Relaxed point defects in CaSe (P63/mmc)

Each is one defect in a periodic cell, named by the atoms that it adds and removes. Nearby atoms may have rearranged, and its site needn't be the most stable one. Unless it was free, the lattice is the bulk crystal's, which may come from another functional.

One Se vacancy (Ca28Se27, charge +1, atomic moments summing to 0.2 μB), loosely relaxed in r2SCAN:
55
Lattice="-8.3236 -7.2085 0 -10.4045 3.6042 0 0 0 -14.0326" pbc="T T T"
Se -14.543 -3.617 -14.029
Se -8.328 0.016 -14.029
Se -4.178 -0.02 -14.028
Ca -12.475 -4.817 -12.301
Ca -8.323 -4.811 -12.312
Ca -14.558 -1.2 -12.309
Ca -10.415 -1.204 -12.308
Ca -6.253 -1.211 -12.299
Ca -2.076 -1.216 -12.308
Ca -8.321 2.409 -12.3
Se -10.397 -6.02 -10.529
Se -16.641 -2.397 -10.529
Se -12.481 -2.412 -10.529
Se -8.335 -2.408 -10.528
Se -4.166 -2.408 -10.529
Se -10.401 1.202 -10.528
Se -6.242 1.198 -10.528
Ca -12.475 -4.817 -8.757
Ca -6.253 -1.211 -8.757
Ca -8.321 2.409 -8.756
Ca -8.323 -4.812 -8.747
Ca -14.558 -1.199 -8.75
Ca -10.414 -1.204 -8.749
Ca -2.076 -1.216 -8.75
Se -8.322 -7.195 -6.994
Se -14.544 -3.616 -7.029
Se -10.388 -3.619 -6.995
Se -6.258 -3.618 -6.994
Se -12.484 -0.004 -7.01
Se -8.328 0.016 -7.027
Se -4.177 -0.02 -7.031
Ca -10.473 -6.056 -5.348
Ca -16.574 -2.447 -5.348
Ca -12.47 -2.408 -5.304
Ca -4.168 -2.42 -5.304
Ca -8.326 -2.33 -5.348
Ca -10.41 1.208 -5.303
Ca -6.241 1.194 -5.305
Se -12.446 -4.822 -3.513
Se -14.596 -1.209 -3.513
Se -10.387 -1.23 -3.513
Se -6.266 -1.236 -3.513
Se -2.07 -1.176 -3.513
Se -8.328 2.432 -3.513
Ca -10.473 -6.056 -1.676
Ca -16.574 -2.446 -1.676
Ca -12.47 -2.408 -1.723
Ca -4.168 -2.419 -1.723
Ca -8.325 -2.328 -1.676
Ca -10.41 1.208 -1.722
Ca -6.241 1.194 -1.722
Se -8.321 -7.196 -0.031
Se -10.388 -3.618 -0.031
Se -6.258 -3.617 -0.031
Se -12.485 -0.004 -0.016

One interstitial Se atom (Ca28Se29, charge -1, atomic moments summing to 0.6 μB), relaxed in r2SCAN:
57
Lattice="-8.3236 -7.2085 0 -10.4045 3.6042 0 0 0 -14.0326" pbc="T T T"
Ca -8.458 -4.691 -12.364
Ca -8.338 2.407 -12.374
Ca -12.56 -4.74 -12.265
Ca -14.54 -1.264 -12.279
Ca -6.195 -1.323 -12.343
Ca -2.088 -1.157 -12.299
Ca -10.326 -1.102 -12.328
Se -10.428 -5.952 -10.525
Se -6.532 -5.418 -10.523
Se -14.931 -3.663 -10.526
Se -4.043 -2.477 -10.525
Se -8.32 -2.287 -10.526
Se -12.131 -2.247 -10.525
Se -5.959 0.767 -10.526
Se -10.352 1.329 -10.525
Ca -12.56 -4.739 -8.786
Ca -14.541 -1.263 -8.772
Ca -2.089 -1.156 -8.751
Ca -8.46 -4.689 -8.686
Ca -6.195 -1.323 -8.708
Ca -10.326 -1.101 -8.722
Ca -8.341 2.412 -8.678
Se -8.338 -7.166 -7.008
Se -6.24 -3.624 -6.963
Se -10.46 -3.538 -6.975
Se -12.474 0.038 -7.016
Se -8.278 0.021 -6.98
Se -4.152 0.029 -7.005
Se -14.573 -3.585 -6.903
Ca -10.42 -5.973 -5.301
Ca -16.659 -2.386 -5.277
Ca -12.5 -2.351 -5.28
Ca -8.321 -2.385 -5.293
Ca -4.153 -2.38 -5.303
Ca -10.405 1.232 -5.295
Ca -6.22 1.22 -5.28
Se -12.47 -4.776 -3.509
Se -8.343 -4.781 -3.509
Se -14.575 -1.162 -3.508
Se -10.394 -1.17 -3.509
Se -6.241 -1.186 -3.509
Se -2.079 -1.166 -3.509
Se -8.33 2.415 -3.509
Ca -10.419 -5.973 -1.717
Ca -16.659 -2.387 -1.741
Ca -12.5 -2.352 -1.737
Ca -8.321 -2.386 -1.726
Ca -4.153 -2.379 -1.715
Ca -10.405 1.231 -1.724
Ca -6.22 1.219 -1.74
Se -14.573 -3.586 -0.116
Se -6.239 -3.624 -0.054
Se -8.337 -7.168 -0.009
Se -10.458 -3.539 -0.042
Se -12.473 0.038 -0.002
Se -8.278 0.02 -0.039
Se -4.151 0.029 -0.013

Se in place of one Ca atom (Ca27Se29, charge -2), loosely relaxed in r2SCAN:
56
Lattice="-8.3236 -7.2085 0 -10.4045 3.6042 0 0 0 -14.0326" pbc="T T T"
Se -12.54 0.018 -14.017
Ca -12.461 -4.765 -12.322
Ca -14.775 -1.175 -12.33
Ca -10.419 -1.237 -12.332
Ca -6.315 -1.233 -12.348
Ca -2.076 -1.102 -12.349
Ca -8.435 2.474 -12.338
Se -7.172 -5.642 -11.793
Se -6.284 1.189 -10.553
Se -10.617 -6.057 -10.454
Se -12.477 -2.352 -10.522
Se -4.202 -2.41 -10.533
Se -8.357 -2.224 -10.469
Se -10.464 1.247 -10.519
Se -16.208 -2.622 -9.989
Ca -8.328 -4.812 -9.142
Ca -12.543 -4.787 -8.759
Ca -6.272 -1.187 -8.764
Ca -2.12 -1.137 -8.75
Ca -10.401 -1.211 -8.744
Ca -8.38 2.189 -8.657
Ca -14.395 -1.032 -8.635
Se -8.34 -7.187 -7.052
Se -10.415 -3.606 -7.053
Se -6.255 -3.586 -7.053
Se -14.588 -3.587 -7.016
Se -4.211 0.018 -7.005
Se -12.429 0.069 -6.961
Se -8.338 -0.041 -6.937
Ca -10.418 -5.99 -5.34
Ca -16.674 -2.371 -5.332
Ca -12.486 -2.404 -5.302
Ca -8.336 -2.438 -5.311
Ca -4.212 -2.372 -5.299
Ca -6.257 1.223 -5.277
Ca -10.401 1.26 -5.271
Se -14.589 -1.184 -3.554
Se -2.115 -1.168 -3.572
Se -12.516 -4.787 -3.535
Se -8.359 -4.792 -3.549
Se -10.429 -1.2 -3.549
Se -6.282 -1.164 -3.538
Se -8.334 2.439 -3.526
Ca -4.143 -2.339 -1.757
Ca -10.46 1.161 -1.754
Ca -10.436 -5.945 -1.708
Ca -12.539 -2.37 -1.71
Ca -8.368 -2.409 -1.695
Ca -16.727 -2.344 -1.679
Ca -6.283 1.223 -1.716
Se -6.186 -3.448 -0.201
Se -10.519 3.501 -0.229
Se -10.49 -3.548 -0.065
Se -14.615 -3.593 -0.005
Se -8.368 0.027 -0.024
Se -4.204 0.049 -0.013

Se in place of one Ca atom (Ca27Se29, charge -4), relaxed in r2SCAN:
56
Lattice="-8.3236 -7.2085 0 -10.4045 3.6042 0 0 0 -14.0326" pbc="T T T"
Se -14.644 -3.694 -14.023
Se -8.284 -0.059 -14.026
Se -4.192 -0.075 -14.006
Se -12.39 -0.042 -13.987
Se -8.318 -3.748 -12.52
Ca -12.479 -4.87 -12.315
Ca -10.223 -1.568 -12.293
Ca -6.409 -1.596 -12.275
Ca -14.557 -1.263 -12.32
Ca -2.064 -1.205 -12.314
Ca -8.385 2.369 -12.286
Se -10.613 -6.137 -10.459
Se -16.441 -2.556 -10.458
Se -4.179 -2.472 -10.477
Se -12.431 -2.411 -10.476
Se -6.21 1.226 -10.498
Se -10.479 1.256 -10.481
Se -8.335 -1.695 -10.063
Ca -8.312 -4.532 -9.855
Ca -12.474 -4.797 -8.725
Ca -14.605 -1.229 -8.71
Ca -2.077 -1.167 -8.711
Ca -8.332 2.363 -8.718
Ca -10.496 -1.093 -8.598
Ca -6.149 -1.093 -8.616
Se -14.569 -3.626 -6.981
Se -10.392 -3.575 -7.023
Se -6.274 -3.584 -7.031
Se -12.551 0.038 -6.961
Se -10.409 3.582 -6.998
Se -4.124 0.04 -6.932
Se -8.312 0.047 -6.846
Ca -10.357 -5.952 -5.32
Ca -16.694 -2.392 -5.349
Ca -12.468 -2.429 -5.316
Ca -4.226 -2.393 -5.306
Ca -10.402 1.215 -5.265
Ca -8.333 -2.405 -5.21
Ca -6.237 1.202 -5.237
Se -14.619 -1.205 -3.658
Se -12.508 -4.832 -3.554
Se -2.024 -1.169 -3.574
Se -8.332 -4.833 -3.471
Se -10.445 -1.218 -3.52
Se -6.231 -1.218 -3.49
Se -8.305 2.392 -3.493
Ca -12.707 -2.31 -1.811
Ca -3.964 -2.333 -1.811
Ca -10.424 -6.048 -1.657
Ca -16.692 -2.473 -1.672
Ca -10.356 1.098 -1.684
Ca -6.23 1.129 -1.681
Ca -8.316 -2.764 -1.245
Se -5.731 -3.684 -0.324
Se -10.913 -3.635 -0.315
Se -10.424 3.463 -0.062

Se in place of one Ca atom (Ca27Se29, charge -1, atomic moments summing to 0.6 μB), relaxed in r2SCAN:
56
Lattice="-8.3236 -7.2085 0 -10.4045 3.6042 0 0 0 -14.0326" pbc="T T T"
Se -12.504 0.021 -14.027
Ca -14.606 -1.194 -12.358
Ca -8.36 2.44 -12.351
Ca -12.425 -4.785 -12.321
Ca -10.394 -1.251 -12.321
Ca -6.305 -1.212 -12.305
Ca -2.1 -1.137 -12.31
Se -7.143 -5.47 -12.16
Se -10.547 -6.053 -10.459
Se -12.507 -2.366 -10.525
Se -4.206 -2.427 -10.536
Se -8.349 -2.254 -10.455
Se -6.284 1.228 -10.543
Se -10.442 1.252 -10.535
Se -16.491 -2.499 -10.127
Ca -8.426 -4.746 -8.965
Ca -12.534 -4.804 -8.756
Ca -10.414 -1.184 -8.744
Ca -6.273 -1.185 -8.744
Ca -2.123 -1.154 -8.741
Ca -14.463 -1.091 -8.663
Ca -8.379 2.247 -8.671
Se -8.355 -7.186 -7.037
Se -14.608 -3.585 -7.037
Se -10.436 -3.593 -7.038
Se -6.269 -3.592 -7.038
Se -12.469 0.047 -6.978
Se -8.348 -0.021 -6.952
Se -4.209 0.014 -6.997
Ca -10.424 -5.992 -5.318
Ca -16.688 -2.38 -5.326
Ca -12.505 -2.402 -5.299
Ca -8.343 -2.429 -5.3
Ca -4.211 -2.378 -5.293
Ca -6.264 1.216 -5.279
Ca -10.417 1.251 -5.281
Se -12.517 -4.796 -3.533
Se -8.351 -4.8 -3.525
Se -14.597 -1.19 -3.535
Se -10.429 -1.193 -3.544
Se -6.279 -1.187 -3.513
Se -2.1 -1.17 -3.533
Se -8.335 2.427 -3.515
Ca -4.13 -2.356 -1.754
Ca -10.427 1.161 -1.753
Ca -10.439 -5.94 -1.701
Ca -16.684 -2.382 -1.705
Ca -12.511 -2.387 -1.723
Ca -8.39 -2.41 -1.703
Ca -6.263 1.203 -1.718
Se -10.471 -3.557 -0.056
Se -6.209 -3.488 -0.136
Se -10.494 3.523 -0.142
Se -14.573 -3.612 -0.016
Se -8.349 0.019 -0.012
Se -4.195 0.017 -0.002

Se in place of one Ca atom (Ca27Se29, charge -3, atomic moments summing to 0.6 μB), relaxed in r2SCAN:
56
Lattice="-8.3236 -7.2085 0 -10.4045 3.6042 0 0 0 -14.0326" pbc="T T T"
Se -12.44 -0.054 -14
Se -4.188 -0.064 -14.025
Ca -12.432 -4.853 -12.335
Ca -10.262 -1.487 -12.292
Ca -6.366 -1.472 -12.279
Ca -14.634 -1.239 -12.339
Ca -2.059 -1.191 -12.324
Ca -8.378 2.402 -12.302
Se -8.276 -3.623 -12.07
Se -10.582 -6.134 -10.453
Se -4.175 -2.471 -10.501
Se -12.455 -2.419 -10.514
Se -10.469 1.226 -10.512
Se -6.21 1.196 -10.543
Se -16.47 -2.557 -10.446
Se -8.342 -1.793 -10.048
Ca -8.318 -4.672 -9.358
Ca -12.487 -4.815 -8.757
Ca -14.587 -1.248 -8.74
Ca -2.086 -1.186 -8.733
Ca -8.318 2.348 -8.748
Ca -10.543 -1.105 -8.63
Ca -6.117 -1.108 -8.645
Se -8.32 -7.201 -7.053
Se -10.395 -3.602 -7.05
Se -6.27 -3.613 -7.059
Se -14.558 -3.639 -6.993
Se -12.553 0.025 -6.959
Se -8.323 0.036 -6.899
Se -4.132 0.023 -6.937
Ca -10.361 -5.983 -5.331
Ca -16.674 -2.411 -5.349
Ca -12.468 -2.444 -5.311
Ca -8.332 -2.423 -5.292
Ca -4.223 -2.414 -5.295
Ca -10.405 1.226 -5.284
Ca -6.247 1.195 -5.251
Se -14.588 -1.228 -3.611
Se -2.059 -1.199 -3.559
Se -12.495 -4.848 -3.545
Se -8.328 -4.838 -3.527
Se -10.408 -1.222 -3.529
Se -6.259 -1.228 -3.501
Se -8.319 2.384 -3.506
Ca -12.608 -2.376 -1.777
Ca -4.036 -2.393 -1.772
Ca -10.402 -6.053 -1.681
Ca -16.683 -2.459 -1.704
Ca -10.393 1.138 -1.689
Ca -6.236 1.147 -1.69
Ca -8.324 -2.556 -1.562
Se -5.96 -3.655 -0.294
Se -10.689 -3.638 -0.274
Se -10.416 3.509 -0.06
Se -14.604 -3.668 -0.004
Se -8.307 -0.045 0.001

Ca in place of one Se atom (Ca29Se27, charge +2), relaxed in r2SCAN:
56
Lattice="-8.3236 -7.2085 0 -10.4045 3.6042 0 0 0 -14.0326" pbc="T T T"
Se -14.527 -3.672 -13.966
Se -10.456 -3.617 -14.001
Se -4.161 -0.02 -14.03
Se -0.045 -0.037 -13.998
Se -8.359 0.067 -13.985
Ca -12.483 -4.856 -12.27
Ca -8.347 -4.814 -12.321
Ca -14.597 -1.216 -12.32
Ca -10.45 -1.209 -12.274
Ca -6.27 -1.231 -12.325
Ca -2.114 -1.234 -12.29
Ca -8.349 2.397 -12.259
Se -10.394 -6.037 -10.528
Se -16.671 -2.377 -10.525
Se -12.529 -2.416 -10.529
Se -8.331 -2.427 -10.522
Se -4.223 -2.441 -10.524
Se -10.439 1.186 -10.53
Se -6.263 1.153 -10.53
Ca -12.478 -4.859 -8.794
Ca -10.453 -1.209 -8.787
Ca -2.111 -1.235 -8.768
Ca -8.349 2.398 -8.809
Ca -8.35 -4.816 -8.732
Ca -14.594 -1.217 -8.738
Ca -6.27 -1.224 -8.732
Se -14.516 -3.678 -7.099
Se -10.46 -3.617 -7.055
Se -0.046 -0.037 -7.056
Se -8.357 0.082 -7.075
Se -12.508 -0.038 -7.022
Se -4.157 -0.02 -7.028
Se -6.346 -3.666 -6.729
Ca -16.578 -2.789 -5.484
Ca -8.62 -2.155 -5.475
Ca -4.06 -2.354 -5.356
Ca -10.389 -5.986 -5.315
Ca -12.515 -2.457 -5.331
Ca -10.47 1.215 -5.312
Ca -6.205 1.169 -5.338
Ca -6.74 -3.899 -3.594
Se -12.471 -4.835 -3.511
Se -14.604 -1.285 -3.508
Se -10.523 -1.179 -3.508
Se -6.311 -1.204 -3.509
Se -2.092 -1.158 -3.509
Se -8.313 2.296 -3.509
Ca -10.389 -5.989 -1.702
Ca -12.512 -2.456 -1.687
Ca -4.081 -2.367 -1.664
Ca -10.466 1.211 -1.703
Ca -6.213 1.176 -1.681
Ca -8.586 -2.189 -1.558
Ca -16.593 -2.743 -1.545
Se -6.338 -3.658 -0.257
Se -12.51 -0.036 -0.001

Ca in place of one Se atom (Ca29Se27, charge +4), loosely relaxed in r2SCAN:
56
Lattice="-8.3236 -7.2085 0 -10.4045 3.6042 0 0 0 -14.0326" pbc="T T T"
Se -4.236 -0.087 -13.985
Se -14.454 -3.692 -13.921
Se -8.364 0.153 -13.943
Ca -8.35 -4.822 -12.327
Ca -2.101 -1.251 -12.275
Ca -14.548 -1.227 -12.291
Ca -10.452 -1.205 -12.266
Ca -6.309 -1.203 -12.274
Ca -12.446 -4.872 -12.243
Ca -8.352 2.442 -12.225
Se -10.369 -6.053 -10.53
Se -12.504 -2.427 -10.53
Se -8.348 -2.439 -10.529
Se -4.236 -2.446 -10.529
Se -16.659 -2.339 -10.529
Se -10.434 1.191 -10.53
Se -6.261 1.173 -10.529
Ca -12.445 -4.873 -8.817
Ca -2.101 -1.251 -8.782
Ca -14.547 -1.226 -8.769
Ca -10.454 -1.205 -8.794
Ca -6.31 -1.202 -8.786
Ca -8.352 2.44 -8.835
Ca -8.351 -4.822 -8.734
Se -14.454 -3.691 -7.139
Se -4.238 -0.087 -7.072
Se -8.365 0.15 -7.113
Se -10.414 -3.638 -7.001
Se -12.509 -0.041 -7.01
Se -0.053 0.004 -6.993
Se -6.436 -3.715 -6.556
Ca -16.458 -2.808 -5.553
Ca -8.576 -2.033 -5.539
Ca -10.598 -6.102 -5.447
Ca -4.063 -2.391 -5.358
Ca -6.223 1.187 -5.354
Ca -12.479 -2.465 -5.343
Ca -10.475 1.232 -5.324
Se -12.442 -4.852 -3.512
Ca -6.662 -3.859 -3.515
Se -14.604 -1.329 -3.511
Se -10.46 -1.24 -3.513
Se -6.37 -1.186 -3.513
Se -2.085 -1.129 -3.511
Se -8.357 2.384 -3.51
Ca -12.477 -2.464 -1.68
Ca -4.066 -2.39 -1.665
Ca -10.475 1.23 -1.701
Ca -6.221 1.185 -1.67
Ca -10.599 -6.101 -1.576
Ca -16.457 -2.804 -1.47
Ca -8.572 -2.03 -1.485
Se -6.434 -3.714 -0.466
Se -10.413 -3.637 -0.025
Se -12.509 -0.038 -0.013
Se -0.053 0.003 -0.035

Ca in place of one Se atom (Ca29Se27, charge +3, atomic moments summing to 0.2 μB), relaxed in r2SCAN:
56
Lattice="-8.3236 -7.2085 0 -10.4045 3.6042 0 0 0 -14.0326" pbc="T T T"
Se -10.437 -3.629 -14.022
Se -4.187 -0.045 -14.012
Se -0.051 -0.021 -14.027
Se -8.362 0.1 -13.967
Se -14.499 -3.68 -13.945
Ca -12.468 -4.86 -12.254
Ca -8.349 -4.819 -12.323
Ca -14.575 -1.22 -12.303
Ca -10.454 -1.208 -12.267
Ca -6.287 -1.216 -12.299
Ca -2.105 -1.243 -12.278
Ca -8.35 2.413 -12.239
Se -10.385 -6.043 -10.529
Se -16.668 -2.362 -10.529
Se -12.519 -2.42 -10.529
Se -8.341 -2.434 -10.528
Se -4.23 -2.441 -10.529
Se -10.435 1.187 -10.528
Se -6.261 1.161 -10.529
Ca -12.468 -4.86 -8.805
Ca -14.576 -1.22 -8.756
Ca -10.455 -1.208 -8.789
Ca -6.287 -1.215 -8.758
Ca -2.104 -1.243 -8.778
Ca -8.35 2.413 -8.82
Ca -8.348 -4.82 -8.735
Se -14.499 -3.68 -7.114
Se -8.361 0.101 -7.091
Se -10.439 -3.63 -7.036
Se -12.511 -0.037 -7.02
Se -4.187 -0.045 -7.046
Se -0.051 -0.02 -7.03
Se -6.372 -3.68 -6.667
Ca -16.536 -2.776 -5.515
Ca -8.59 -2.121 -5.502
Ca -10.486 -6.038 -5.368
Ca -4.062 -2.371 -5.357
Ca -12.495 -2.461 -5.344
Ca -10.47 1.218 -5.322
Ca -6.219 1.18 -5.347
Se -12.467 -4.838 -3.513
Ca -6.687 -3.873 -3.514
Se -14.599 -1.319 -3.512
Se -10.495 -1.205 -3.513
Se -6.346 -1.191 -3.513
Se -2.086 -1.149 -3.512
Se -8.333 2.341 -3.512
Ca -10.485 -6.038 -1.657
Ca -12.494 -2.461 -1.681
Ca -4.063 -2.371 -1.667
Ca -10.47 1.218 -1.704
Ca -6.219 1.18 -1.677
Ca -16.537 -2.775 -1.509
Ca -8.588 -2.12 -1.527
Se -6.374 -3.678 -0.356
Se -12.511 -0.037 -0.004

Se in place of one Ca atom (Ca63Se65, charge +2), relaxed in r2SCAN:
128
Lattice="0 0 14.0326 16.6473 0 0 8.3236 14.4169 0" pbc="T T T"
Se 14.709 3.526 0.142
Se 18.583 3.527 0.14
Se 16.646 0.182 0.154
Ca 4.199 2.419 1.693
Ca 8.321 2.409 1.712
Ca 12.443 2.418 1.693
Ca 6.253 6.017 1.714
Ca 10.391 6.016 1.714
Ca 14.537 6.04 1.697
Ca 18.753 6.04 1.696
Ca 8.322 9.601 1.714
Ca 12.482 9.613 1.712
Ca 16.645 9.619 1.709
Ca 20.809 9.613 1.712
Ca 10.418 13.176 1.696
Ca 14.568 13.218 1.709
Ca 18.723 13.218 1.709
Ca 22.875 13.175 1.696
Se 16.643 2.393 1.856
Se 1.931 1.286 3.355
Se 14.714 1.287 3.353
Se 16.645 4.648 3.364
Se 6.209 1.21 3.506
Se 10.434 1.209 3.506
Se 4.157 4.807 3.497
Se 8.322 4.805 3.499
Se 12.486 4.806 3.497
Se 6.238 8.415 3.5
Se 10.406 8.414 3.5
Se 14.575 8.386 3.506
Se 18.715 8.386 3.507
Se 8.322 12.021 3.497
Se 12.465 12.042 3.507
Se 16.645 12.019 3.502
Se 20.826 12.043 3.507
Ca 8.322 2.41 5.294
Ca 4.197 2.461 5.314
Ca 12.445 2.461 5.315
Ca 6.255 6.019 5.29
Ca 10.387 6.019 5.29
Ca 14.503 6.014 5.312
Ca 18.787 6.015 5.312
Ca 8.322 9.597 5.29
Ca 12.481 9.612 5.295
Ca 16.645 9.615 5.296
Ca 20.81 9.613 5.295
Ca 10.375 13.16 5.315
Ca 14.564 13.22 5.295
Ca 18.727 13.22 5.295
Ca 22.918 13.159 5.316
Ca 16.646 2.41 5.364
Se 4.126 0.024 6.978
Se 8.322 0.011 7.011
Se 12.518 0.023 6.978
Se 16.646 0.005 7.007
Se 6.244 3.618 7.019
Se 10.399 3.617 7.019
Se 14.564 3.607 7.008
Se 18.727 3.608 7.009
Se 4.169 7.209 7.018
Se 8.322 7.212 7.017
Se 12.474 7.209 7.019
Se 16.645 7.174 6.981
Se 6.248 10.809 7.02
Se 10.396 10.809 7.019
Se 14.558 10.814 7.012
Se 18.732 10.814 7.011
Ca 2.079 1.206 8.747
Ca 6.24 1.207 8.731
Ca 10.404 1.206 8.731
Ca 14.566 1.206 8.747
Ca 4.166 4.814 8.745
Ca 8.321 4.813 8.738
Ca 12.477 4.813 8.744
Ca 16.645 4.808 8.748
Ca 6.243 8.411 8.737
Ca 10.4 8.411 8.737
Ca 14.563 8.412 8.732
Ca 18.726 8.412 8.732
Ca 8.323 12.011 8.743
Ca 12.483 12.019 8.732
Ca 16.645 12.018 8.729
Ca 20.809 12.019 8.732
Se 4.148 2.415 10.54
Se 8.322 2.409 10.517
Se 12.497 2.415 10.54
Se 16.646 2.406 10.535
Se 6.242 6.012 10.523
Se 10.402 6.012 10.522
Se 14.563 5.995 10.541
Se 18.727 5.995 10.541
Se 8.322 9.613 10.521
Se 12.481 9.615 10.517
Se 16.645 9.608 10.51
Se 20.81 9.614 10.517
Se 10.388 13.228 10.542
Se 14.557 13.224 10.51
Se 18.734 13.224 10.51
Se 22.904 13.227 10.542
Ca 2.087 1.207 12.308
Ca 6.247 1.199 12.3
Ca 10.398 1.199 12.3
Ca 14.558 1.205 12.308
Ca 4.188 4.825 12.287
Ca 8.321 4.812 12.299
Ca 12.453 4.825 12.286
Ca 16.646 4.815 12.31
Ca 6.243 8.41 12.3
Ca 10.401 8.411 12.3
Ca 14.567 8.42 12.301
Ca 18.723 8.42 12.301
Ca 8.323 11.976 12.281
Ca 12.491 12.017 12.3
Ca 16.645 12.017 12.299
Ca 20.8 12.017 12.3
Se 4.153 0.008 14.029
Se 8.322 0.009 14.028
Se 12.491 0.008 14.03
Se 6.232 3.616 14.018
Se 10.411 3.615 14.017
Se 4.161 7.2 14.019
Se 8.322 7.212 14.023
Se 12.482 7.199 14.019
Se 16.645 7.206 14.029
Se 6.254 10.821 14.017
Se 10.391 10.821 14.018
Se 14.56 10.815 14.028
Se 18.73 10.815 14.028

One Se vacancy (Ca64Se63, charge +2), relaxed in r2SCAN:
127
Lattice="0 0 14.0326 16.6473 0 0 8.3236 14.4169 0" pbc="T T T"
Se 8.324 7.209 0.001
Se 16.648 7.273 0.047
Se 14.571 10.816 0.001
Se 18.725 10.815 0.001
Se 12.542 14.386 0.047
Se 16.648 14.413 0.001
Se 20.754 14.385 0.047
Ca 4.176 2.409 1.735
Ca 8.325 2.405 1.722
Ca 12.473 2.409 1.735
Ca 16.648 2.404 1.725
Ca 6.246 6.009 1.721
Ca 10.403 6.009 1.721
Ca 14.555 6.016 1.735
Ca 18.74 6.016 1.735
Ca 8.324 9.609 1.721
Ca 12.484 9.611 1.722
Ca 16.648 9.638 1.739
Ca 20.811 9.611 1.722
Ca 10.407 13.202 1.735
Ca 14.59 13.203 1.739
Ca 18.706 13.203 1.739
Ca 22.889 13.202 1.735
Se 2.079 1.203 3.508
Se 6.246 1.201 3.508
Se 10.403 1.201 3.508
Se 14.569 1.203 3.508
Se 4.153 4.801 3.508
Se 8.324 4.805 3.508
Se 12.495 4.8 3.508
Se 16.647 4.804 3.508
Se 6.243 8.41 3.508
Se 10.405 8.41 3.508
Se 14.566 8.412 3.508
Se 18.729 8.412 3.508
Se 8.324 12.025 3.508
Se 12.488 12.013 3.508
Se 16.648 12.014 3.508
Se 20.808 12.012 3.508
Ca 4.176 2.409 5.281
Ca 8.325 2.405 5.294
Ca 12.473 2.409 5.281
Ca 16.648 2.404 5.291
Ca 6.246 6.009 5.295
Ca 10.403 6.009 5.295
Ca 14.555 6.016 5.281
Ca 18.74 6.016 5.281
Ca 8.324 9.609 5.295
Ca 12.484 9.611 5.294
Ca 16.648 9.638 5.277
Ca 20.811 9.611 5.294
Ca 10.407 13.202 5.281
Ca 14.59 13.203 5.277
Ca 18.706 13.203 5.277
Ca 22.889 13.202 5.281
Se 6.234 3.598 7.024
Se 10.414 3.598 7.024
Se 8.324 7.209 7.015
Se 12.496 7.205 7.024
Se 20.799 7.204 7.024
Se 16.648 7.273 6.969
Se 10.406 10.825 7.024
Se 14.571 10.816 7.015
Se 18.725 10.815 7.015
Se 22.889 10.825 7.024
Se 12.542 14.386 6.969
Se 16.648 14.413 7.015
Se 20.754 14.385 6.969
Se 16.648 0.039 7.074
Se 14.6 3.586 7.075
Se 18.696 3.586 7.075
Ca 2.268 1.095 8.603
Ca 14.381 1.095 8.603
Ca 16.648 5.021 8.603
Ca 6.271 1.196 8.732
Ca 10.378 1.196 8.732
Ca 4.17 4.81 8.735
Ca 8.324 4.813 8.733
Ca 12.479 4.81 8.735
Ca 6.249 8.407 8.733
Ca 10.399 8.407 8.733
Ca 14.559 8.436 8.732
Ca 18.737 8.436 8.732
Ca 8.324 12.007 8.735
Ca 12.505 11.995 8.732
Ca 16.648 12.014 8.739
Ca 20.791 11.995 8.732
Se 4.08 2.388 10.524
Se 8.325 2.407 10.524
Se 12.57 2.388 10.524
Se 14.622 5.943 10.524
Se 18.674 5.942 10.524
Se 6.233 6.002 10.524
Se 10.416 6.002 10.524
Se 8.324 9.625 10.524
Se 12.483 9.611 10.524
Se 16.648 9.6 10.524
Se 20.813 9.61 10.524
Se 14.557 13.223 10.524
Se 18.739 13.222 10.524
Se 10.376 13.298 10.524
Se 22.919 13.297 10.524
Ca 6.271 1.196 12.317
Ca 10.378 1.196 12.317
Ca 4.17 4.81 12.314
Ca 8.324 4.813 12.316
Ca 12.479 4.811 12.314
Ca 6.249 8.407 12.316
Ca 10.399 8.407 12.316
Ca 14.559 8.436 12.317
Ca 18.737 8.436 12.317
Ca 8.324 12.007 12.314
Ca 12.505 11.995 12.317
Ca 16.648 12.014 12.31
Ca 20.791 11.995 12.317
Ca 2.268 1.095 12.446
Ca 14.382 1.095 12.446
Ca 16.648 5.021 12.446
Se 16.648 0.039 13.975
Se 6.234 3.598 14.025
Se 10.414 3.598 14.025
Se 14.6 3.586 13.974
Se 18.695 3.586 13.974
Se 12.496 7.205 14.025
Se 20.799 7.204 14.025
Se 10.406 10.825 14.025
Se 22.889 10.825 14.025
